Relaxed crystal structures

SrScGe (I4/mmm), relaxed in r2SCAN:
{"group": "I4/mmm", "cell": {"a": 4.47, "c": 16.449}, "sites": [["Sr", "4e", 0, 0, 0.3262], ["Sc", "4c", 0, 0.5, 0], ["Ge", "4e", 0, 0, 0.1141]]}

AcScGe (I4/mmm), relaxed in r2SCAN:
{"group": "I4/mmm", "cell": {"a": 4.463, "c": 16.789}, "sites": [["Ac", "4e", 0, 0, 0.3252], ["Sc", "4c", 0, 0.5, 0], ["Ge", "4e", 0, 0, 0.113]]}

BaScGe (P4/nmm), relaxed in r2SCAN:
{"group": "P4/nmm", "origin": 2, "cell": {"a": 4.829, "c": 7.643}, "sites": [["Ba", "2c", 0.25, 0.25, 0.6425], ["Sc", "2a", 0.75, 0.25, 0], ["Ge", "2c", 0.25, 0.25, 0.1847]]}

LaSc3Ge2 (P4/nmm), relaxed in r2SCAN:
{"group": "P4/nmm", "origin": 2, "cell": {"a": 4.244, "c": 15.617}, "sites": [["La", "2c", 0.25, 0.25, 0.4249], ["Sc", "2c", 0.25, 0.25, 0.0694], ["Sc", "4f", 0.75, 0.25, 0.2336], ["Ge", "2c", 0.25, 0.25, 0.8922], ["Ge", "2c", 0.25, 0.25, 0.6413]]}

Sr2Sc3Ge4 (Pnma), relaxed in r2SCAN:
{"group": "Pnma", "cell": {"a": 7.358, "b": 14.625, "c": 7.802}, "sites": [["Sr", "8d", 0.0091, 0.0963, 0.1741], ["Sc", "8d", 0.3224, 0.8754, 0.1698], ["Sc", "4c", 0.3505, 0.25, 0.9963], ["Ge", "4c", 0.2123, 0.25, 0.3893], ["Ge", "4c", 0.9782, 0.25, 0.8638], ["Ge", "8d", 0.1489, 0.9566, 0.4575]]}

LaScGe (P-62m), relaxed in r2SCAN:
{"group": "P-62m", "cell": {"a": 7.836, "c": 4.39}, "sites": [["La", "3g", 0.5896, 0, 0.5], ["Sc", "3f", 0.2397, 0, 0], ["Ge", "2c", "1/3", "2/3", 0], ["Ge", "1b", 0, 0, 0.5]]}

LaScGe (Pnma), relaxed in r2SCAN:
{"group": "Pnma", "cell": {"a": 7.839, "b": 4.384, "c": 9.029}, "sites": [["La", "4c", 0.0322, 0.25, 0.6667], ["Sc", "4c", 0.1349, 0.25, 0.0566], ["Ge", "4c", 0.2725, 0.25, 0.3677]]}
